Relaxed crystal structures

Na4TeO5 (P-1), relaxed in r2SCAN+rVV10:
{"group": "P-1", "cell": {"a": 5.63, "b": 5.647, "c": 8.439, "alpha": 101.46, "beta": 108.98, "gamma": 102.51}, "sites": [["Na", "1a", 0, 0, 0], ["Na", "1g", 0, 0.5, 0.5], ["Na", "2i", 0.1865, 0.4806, 0.9014], ["Na", "2i", 0.1972, 0.0021, 0.4014], ["Na", "2i", 0.3801, 0.5025, 0.305], ["Te", "2i", 0.4009, 0.9951, 0.796], ["O", "2i", 0.0639, 0.777, 0.7601], ["O", "2i", 0.2423, 0.2128, 0.6847], ["O", "2i", 0.2558, 0.785, 0.1542], ["O", "2i", 0.4091, 0.7753, 0.5963], ["O", "2i", 0.4239, 0.1951, 0.0379]]}

NaLaMgTeO6 (P21/m), relaxed in r2SCAN+rVV10:
{"group": "P2_1/m", "cell": {"a": 5.546, "b": 5.517, "c": 7.822, "beta": 90.33}, "sites": [["Na", "2e", 0.2364, 0.25, 0.4998], ["La", "2e", 0.2449, 0.25, 0.0011], ["Mg", "2e", 0.7487, 0.25, 0.2679], ["Te", "2e", 0.744, 0.25, 0.743], ["O", "2e", 0.6687, 0.25, 0.5123], ["O", "2e", 0.8054, 0.25, 0.9934], ["O", "4f", 0.0159, 0.5049, 0.2664], ["O", "4f", 0.4957, 0.5086, 0.2015]]}

Sr2MgTeO6 (I4/m), relaxed in r2SCAN+rVV10:
{"group": "I4/m", "cell": {"a": 5.558, "c": 7.948}, "sites": [["Sr", "4d", 0, 0.5, 0.25], ["Mg", "2a", 0, 0, 0], ["Te", "2b", 0, 0, 0.5], ["O", "4e", 0, 0, 0.2591], ["O", "8h", 0.2898, 0.2277, 0]]}
